Relaxed structures from a DFT study of one Hf atom on free-standing pristine monolayer 1T-ZrS2

They can include metastable forms and reference structures, such as a clean host or a free molecule. Learned potentials proposed many of the starting structures, and made any amorphous part.

A slab (1 Hf, 32 S and 16 Zr atoms), relaxed in r2SCAN+rVV10:
49
Lattice="14.7135 0 0 -7.3568 12.7423 0 0 0 17" pbc="T T F"
S 0.934 2.672 6.571
S 4.622 2.652 6.601
S 8.263 2.662 6.612
S 11.939 2.666 6.592
S -0.92 5.836 6.628
S 2.763 5.838 6.614
S 6.451 5.821 6.602
S 10.109 5.832 6.632
S -2.762 9.027 6.619
S 0.923 9.028 6.628
S 4.59 9.004 6.572
S 8.298 9.01 6.579
S -4.573 12.2 6.58
S -0.916 12.222 6.632
S 2.741 12.219 6.593
S 6.449 12.204 6.562
Zr -0.918 1.641 7.933
Zr 4.557 11.124 7.935
Zr 2.792 1.594 8.004
Zr 10.044 1.634 8.014
Zr 6.453 7.935 8.004
Zr 10.088 7.988 8.043
Zr -2.793 11.161 8.043
Zr 8.254 11.162 8.026
Zr 6.415 1.589 8.094
Zr -2.77 4.804 8.065
Zr 0.935 4.78 8.067
Zr 4.59 4.783 8.076
Zr 8.268 4.8 8.094
Zr 2.764 7.95 8.068
Zr -0.928 7.968 8.052
Zr 0.891 11.147 8.065
S 4.582 0.527 9.517
S 8.292 0.531 9.511
S -0.918 3.668 9.484
S 2.759 3.718 9.499
S 6.435 3.718 9.523
S 10.123 3.703 9.511
S -2.761 6.904 9.498
S 0.919 6.903 9.502
S 4.597 6.902 9.499
S 8.271 6.918 9.516
S -4.633 10.107 9.512
S -0.923 10.089 9.498
S 2.801 10.111 9.485
S 11.924 0.549 9.568
S 0.996 0.614 9.574
S 6.404 9.98 9.575
Hf 6.479 12.187 10.438

A slab (1 Hf, 32 S and 16 Zr atoms), relaxed in r2SCAN+rVV10:
49
Lattice="14.7135 0 0 -7.3568 12.7423 0 0 0 17" pbc="T T F"
S 8.275 8.956 6.483
S -4.538 12.248 6.485
S 6.374 12.248 6.485
S 0.918 2.65 6.599
S 4.658 2.667 6.585
S 11.891 2.668 6.586
S -0.936 5.833 6.6
S 2.77 5.833 6.598
S 6.456 5.781 6.584
S 10.094 5.781 6.585
S -2.765 9.03 6.598
S 0.917 9.043 6.598
S 4.601 9.03 6.596
S -0.88 12.261 6.585
S 2.715 12.261 6.585
S 8.275 2.655 6.664
Zr -6.439 11.15 7.736
Zr 2.847 1.639 7.94
Zr 13.702 1.639 7.939
Zr 6.442 7.865 7.936
Zr 10.107 7.865 7.937
Zr -2.677 11.207 7.939
Zr 4.512 11.207 7.938
Zr 0.918 4.782 8.034
Zr -0.921 7.965 8.034
Zr 2.756 7.965 8.032
Zr 6.463 1.61 8.132
Zr 10.086 1.609 8.134
Zr 8.274 4.748 8.131
Zr -2.745 4.789 8.083
Zr 4.58 4.789 8.081
Zr 0.917 11.131 8.08
S 4.555 0.508 9.474
S 11.994 0.508 9.474
S 0.918 0.567 9.521
S -0.915 3.688 9.481
S 2.751 3.688 9.481
S -2.784 6.924 9.48
S 0.918 6.904 9.475
S 4.619 6.924 9.479
S 8.274 6.951 9.472
S -4.569 10.07 9.52
S -0.95 10.099 9.48
S 2.786 10.098 9.479
S 6.404 10.07 9.52
S 8.274 0.519 9.564
S 6.424 3.724 9.563
S 10.124 3.724 9.564
Hf 8.274 11.149 10.517

A slab (1 Hf, 32 S and 16 Zr atoms), relaxed in r2SCAN+rVV10:
49
Lattice="14.7135 0 0 -7.3568 12.7423 0 0 0 17" pbc="T T F"
S 6.475 12.235 6.523
S 0.969 2.681 6.663
S 4.648 2.686 6.68
S 8.299 2.685 6.681
S 11.975 2.682 6.662
S 6.473 5.848 6.681
S -0.885 5.86 6.693
S 2.801 5.857 6.693
S 10.143 5.858 6.693
S -2.726 9.049 6.692
S 0.956 9.049 6.69
S 4.637 9.033 6.661
S 8.308 9.034 6.662
S -4.553 12.244 6.662
S -0.886 12.243 6.691
S 2.783 12.245 6.661
Zr -0.885 1.577 8.02
Zr -6.434 11.19 8.021
Zr 4.67 11.193 8.021
Zr 2.838 1.641 8.08
Zr 10.111 1.637 8.084
Zr -2.721 4.791 8.124
Zr 0.952 4.793 8.125
Zr 6.471 7.941 8.083
Zr -4.57 7.993 8.123
Zr -0.885 7.986 8.134
Zr 2.801 7.995 8.12
Zr -2.732 11.174 8.123
Zr 0.966 11.174 8.119
Zr 6.474 1.606 8.157
Zr 4.626 4.807 8.158
Zr 8.32 4.805 8.158
S -0.885 3.676 9.548
S -4.617 10.142 9.547
S 2.848 10.142 9.544
S 4.627 0.549 9.575
S 8.316 0.547 9.576
S 2.788 3.736 9.576
S 6.472 3.739 9.589
S 10.158 3.737 9.577
S -2.727 6.923 9.564
S 0.959 6.923 9.564
S 4.631 6.932 9.576
S 8.313 6.932 9.576
S -0.884 10.115 9.563
S 1.045 0.606 9.664
S 11.9 0.605 9.665
S 6.473 10.007 9.665
Hf 6.474 12.235 10.477

A slab (1 Hf, 32 S and 16 Zr atoms, net moment 2 μB), relaxed in r2SCAN+rVV10:
49
Lattice="14.7135 0 0 -7.3568 12.7423 0 0 0 17" pbc="T T F"
S 0.911 2.724 6.824
S 4.599 2.658 6.752
S 8.271 2.658 6.751
S 11.961 2.722 6.824
S 6.436 5.838 6.753
S 2.735 5.854 6.824
S 10.136 5.853 6.822
S 4.534 8.999 6.825
S 8.336 9.003 6.826
S -4.547 12.171 6.826
S -0.922 12.187 6.822
S 2.703 12.173 6.822
S -0.92 5.838 6.857
S -2.762 9.027 6.855
S 0.921 9.028 6.856
S 6.434 12.213 7.548
Zr 2.791 1.614 8.239
Zr 6.433 1.608 8.213
Zr 10.076 1.613 8.237
Zr 4.607 4.772 8.215
Zr 8.262 4.773 8.216
Zr 6.437 7.924 8.241
Zr -0.921 7.964 8.241
Zr -0.921 1.863 8.312
Zr 0.955 4.814 8.302
Zr 11.916 4.812 8.3
Zr 2.747 7.917 8.301
Zr 10.125 7.917 8.298
Zr -6.208 11.017 8.322
Zr 4.362 11.017 8.313
Zr -2.715 11.166 8.301
Zr 0.868 11.165 8.299
S 4.634 0.558 9.702
S 8.236 0.559 9.701
S 2.799 3.736 9.703
S 6.435 3.717 9.665
S 10.071 3.737 9.702
S -2.747 6.911 9.744
S 0.902 6.912 9.746
S 4.6 6.857 9.703
S 8.271 6.857 9.703
S -0.921 10.072 9.744
S 1.103 0.638 9.83
S 11.764 0.64 9.828
S -0.922 3.798 9.84
S 6.436 9.875 9.832
S -4.525 10.045 9.842
S 2.686 10.048 9.84
Hf 6.432 12.214 10.249

A slab (1 Hf, 32 S and 16 Zr atoms), relaxed in r2SCAN+rVV10:
49
Lattice="14.7135 0 0 -7.3568 12.7423 0 0 0 17" pbc="T T F"
S 6.187 12.48 6.303
S 11.301 3.077 6.406
S 2.522 12.323 6.646
S 4.681 8.9 6.79
S 0.922 8.976 6.847
S -0.84 5.736 6.917
S 9.858 5.977 7.028
S 7.999 2.791 7.09
S 2.774 5.666 7.078
S 6.358 5.846 7.171
S -2.788 9.103 7.189
S -1.116 12.259 7.199
S 1.118 2.231 7.405
Zr 13.324 2.185 7.356
S 4.472 2.532 7.459
S 8.468 9.224 7.499
Zr 4.466 11.227 7.753
S -4.865 12.038 7.86
Zr 9.99 1.706 8.165
Zr 11.803 4.952 8.296
Zr -0.899 7.893 8.336
Zr 2.764 7.969 8.299
Zr 0.899 11.129 8.262
Zr 6.451 7.992 8.438
Hf -0.002 0.002 8.5
Zr 0.902 4.752 8.563
Zr 6.454 1.615 8.738
Zr 4.588 4.775 8.701
Zr 8.251 4.851 8.665
Zr -4.45 7.793 8.704
Zr -2.637 11.038 8.836
S 12.217 0.706 9.139
Zr 2.887 1.518 9.248
S -1.115 3.52 9.501
S 2.88 10.212 9.542
S 6.235 10.514 9.595
Zr -5.971 10.56 9.644
S 8.469 0.486 9.801
S 10.14 3.641 9.811
S 0.995 6.898 9.829
S 4.578 7.078 9.922
S -0.646 9.953 9.911
S -2.506 6.767 9.972
S 8.193 7.008 10.083
S 2.671 3.844 10.21
S 6.43 3.768 10.154
S 4.83 0.422 10.354
S -3.949 9.668 10.594
S 1.165 0.265 10.697

A slab (1 Hf, 32 S and 16 Zr atoms), relaxed in r2SCAN+rVV10:
49
Lattice="14.7135 0 0 -7.3568 12.7423 0 0 0 17" pbc="T T F"
S 1.384 2.776 6.614
S 11.496 2.777 6.612
S -0.916 5.753 6.836
S 2.918 5.871 6.984
S 9.962 5.871 6.983
S -2.82 8.995 6.952
S 0.988 8.995 6.952
S -0.916 12.191 7.008
Zr -0.917 2.169 7.071
S 4.655 2.65 7.095
S 8.225 2.65 7.095
S -4.708 12.158 7.149
S 2.876 12.158 7.148
S 6.44 5.867 7.175
S 4.667 9.06 7.197
S 8.214 9.061 7.197
S 6.44 12.494 7.62
Zr 1.053 4.823 8.232
Zr 11.829 4.824 8.229
Zr -0.917 7.902 8.303
Zr -2.711 11.074 8.414
Zr 0.878 11.073 8.415
Zr 2.883 1.556 8.508
Zr 6.44 1.554 8.532
Zr 9.998 1.558 8.505
Zr 2.76 7.922 8.51
Zr 10.122 7.922 8.509
Zr 4.646 4.774 8.615
Zr 8.236 4.776 8.614
Zr 6.44 7.94 8.711
Zr -6.305 11.018 8.768
Zr 4.472 11.019 8.767
S -0.917 3.333 9.336
Hf 13.797 0.948 9.8
S -2.69 6.78 9.813
S 0.858 6.781 9.814
S -0.916 9.975 9.848
S 4.636 0.455 9.942
S 8.245 0.456 9.94
S 2.641 3.694 9.87
S 10.24 3.693 9.867
S 6.441 3.665 10.034
S -4.451 9.983 10.034
S 2.619 9.983 10.034
S 4.537 6.858 10.069
S 8.344 6.859 10.069
S 6.44 10.092 10.161
S 1.323 0.352 10.388
S 11.558 0.351 10.387

A slab (32 S and 16 Zr atoms), relaxed in r2SCAN+rVV10:
48
Lattice="14.7135 0 0 -7.3568 12.7423 0 0 0 17" pbc="T T F"
S 0.955 2.678 7.061
S 4.633 2.677 7.06
S 8.312 2.677 7.06
S 11.99 2.677 7.061
S -0.884 5.864 7.062
S 2.794 5.863 7.061
S 6.472 5.863 7.06
S 10.151 5.863 7.06
S -2.722 9.047 7.061
S 0.954 9.047 7.061
S 4.633 9.049 7.061
S 8.312 9.049 7.06
S -4.563 12.234 7.06
S -0.884 12.234 7.059
S 2.795 12.234 7.06
S 6.473 12.234 7.061
Zr -0.883 1.615 8.501
Zr 2.796 1.617 8.498
Zr 6.473 1.614 8.501
Zr 10.15 1.616 8.498
Zr -2.723 4.801 8.499
Zr 0.954 4.801 8.499
Zr 4.632 4.802 8.501
Zr 8.313 4.802 8.501
Zr -4.562 7.987 8.498
Zr -0.884 7.987 8.506
Zr 2.794 7.988 8.499
Zr 6.472 7.985 8.496
Zr -6.401 11.173 8.502
Zr -2.723 11.172 8.498
Zr 0.956 11.172 8.498
Zr 4.635 11.173 8.502
S 0.955 0.554 9.939
S 4.633 0.553 9.938
S 8.312 0.553 9.939
S 11.99 0.554 9.939
S -0.885 3.74 9.939
S 2.794 3.739 9.94
S 6.473 3.739 9.938
S 10.151 3.74 9.939
S -2.725 6.924 9.94
S 0.956 6.924 9.941
S 4.634 6.925 9.939
S 8.312 6.925 9.938
S -4.561 10.11 9.939
S -0.884 10.112 9.94
S 2.793 10.11 9.939
S 6.473 10.11 9.939
